Relaxed structures from a DFT study of a free-standing (110) film of 8 cation layers cut from tetragonal (P42/nmc) HfO2; indexed on a 3.6 × 3.6 × 5.2 Å cell, with 2 H2O taken up on each face per 26 Å² cell

They can include metastable forms, forms that only their symmetry keeps from distorting, and reference structures, such as a clean host or a free molecule. Many lattices were held, and may come from another functional. Learned potentials proposed many of the starting structures, and made any amorphous part.

A film (8 H, 16 Hf and 36 O atoms), relaxed in r2SCAN+rVV10:
60
Lattice="5.0421 0 0 0 5.1571 0 0 0 35.7" pbc="T T F"
H 1.186 1.229 6.976
H 1.288 3.807 6.976
H 2.76 2.401 7.705
H 4.757 4.98 7.707
O 0.913 0.882 7.83
O 1.562 3.461 7.829
O 3.422 1.7 7.923
O 4.095 4.279 7.923
Hf 2.535 0.019 9.031
Hf 4.982 2.598 9.032
O 1.326 1.527 10.233
O 1.15 4.106 10.232
O 3.854 1.057 10.293
O 3.665 3.636 10.294
Hf 2.49 2.555 11.553
Hf 5.029 5.134 11.552
O 1.223 1.034 12.803
O 3.735 1.529 12.826
O 1.255 3.613 12.802
O 3.786 4.107 12.828
Hf 2.505 0 14.068
Hf 5.015 2.578 14.068
O 3.767 1.037 15.332
O 1.248 1.538 15.323
O 3.756 3.616 15.334
O 1.233 4.116 15.323
Hf 2.5 2.575 16.59
Hf 5.022 5.154 16.591
O 3.763 1.539 17.849
O 1.241 1.038 17.85
O 1.241 3.616 17.851
O 3.762 4.117 17.852
Hf 5.022 2.576 19.11
Hf 2.499 5.154 19.111
O 3.755 1.038 20.367
O 1.232 1.539 20.378
O 3.767 3.616 20.369
O 1.247 4.117 20.378
Hf 5.014 0 21.633
Hf 2.504 2.579 21.632
O 1.255 1.035 22.899
O 3.786 1.529 22.872
O 1.221 3.613 22.898
O 3.734 4.108 22.874
Hf 5.028 2.555 24.149
Hf 2.489 5.134 24.148
O 3.664 1.058 25.407
O 3.853 3.636 25.408
O 1.15 1.527 25.468
O 1.325 4.105 25.468
Hf 4.982 0.019 26.669
Hf 2.535 2.597 26.669
O 4.095 1.7 27.777
O 3.422 4.279 27.778
O 1.562 0.882 27.872
O 0.913 3.461 27.871
H 4.757 2.401 27.994
H 2.76 4.98 27.995
H 1.287 1.229 28.724
H 1.186 3.807 28.724

A film (8 H, 16 Hf and 36 O atoms), relaxed in r2SCAN+rVV10:
60
Lattice="5.0421 0 0 0 5.1571 0 0 0 35.8" pbc="T T F"
H 1.351 3.798 7.001
H 1.294 1.335 7.283
O 1.616 3.422 7.845
H 4.768 4.995 7.788
H 2.85 2.279 7.931
O 4.137 4.251 7.913
O 0.985 0.933 8.102
O 3.513 1.588 8.147
Hf 0.012 2.698 9.119
Hf 2.591 5.028 9.118
O 0.859 4.392 10.128
O 3.359 3.329 10.151
O 0.892 1.83 10.746
O 3.414 0.725 10.767
Hf 0.125 0.135 11.785
Hf 2.637 2.413 11.801
O 1.366 3.77 12.783
O 3.89 3.94 12.783
O 1.365 1.198 13.16
O 3.888 1.352 13.166
Hf 2.632 4.984 14.15
Hf 0.108 2.727 14.15
O 3.325 3.242 15.131
O 0.805 4.469 15.131
O 3.33 0.665 15.862
O 0.81 1.889 15.861
Hf 0.116 0.152 16.845
Hf 2.637 2.402 16.845
O 1.371 3.789 17.812
O 3.891 3.923 17.811
O 1.37 1.212 18.221
O 3.891 1.344 18.221
Hf 0.114 2.733 19.188
Hf 2.636 4.98 19.188
O 3.321 3.239 20.165
O 0.799 4.475 20.165
O 3.321 0.661 20.907
O 0.8 1.896 20.907
Hf 0.115 0.156 21.885
Hf 2.636 2.403 21.885
O 1.371 3.795 22.847
O 3.892 3.921 22.847
O 1.369 1.218 23.264
O 3.89 1.341 23.263
Hf 0.111 2.735 24.226
Hf 2.632 4.982 24.226
O 3.301 3.231 25.187
O 0.779 4.486 25.187
O 3.307 0.657 25.959
O 0.786 1.905 25.96
Hf 0.106 0.159 26.914
Hf 2.627 2.402 26.914
O 1.269 3.743 27.852
O 3.79 3.977 27.853
O 1.53 1.038 28.295
O 4.051 1.524 28.295
H 4.36 3.431 28.415
H 1.839 4.288 28.414
H 3.463 0.946 28.799
H 0.941 1.616 28.798
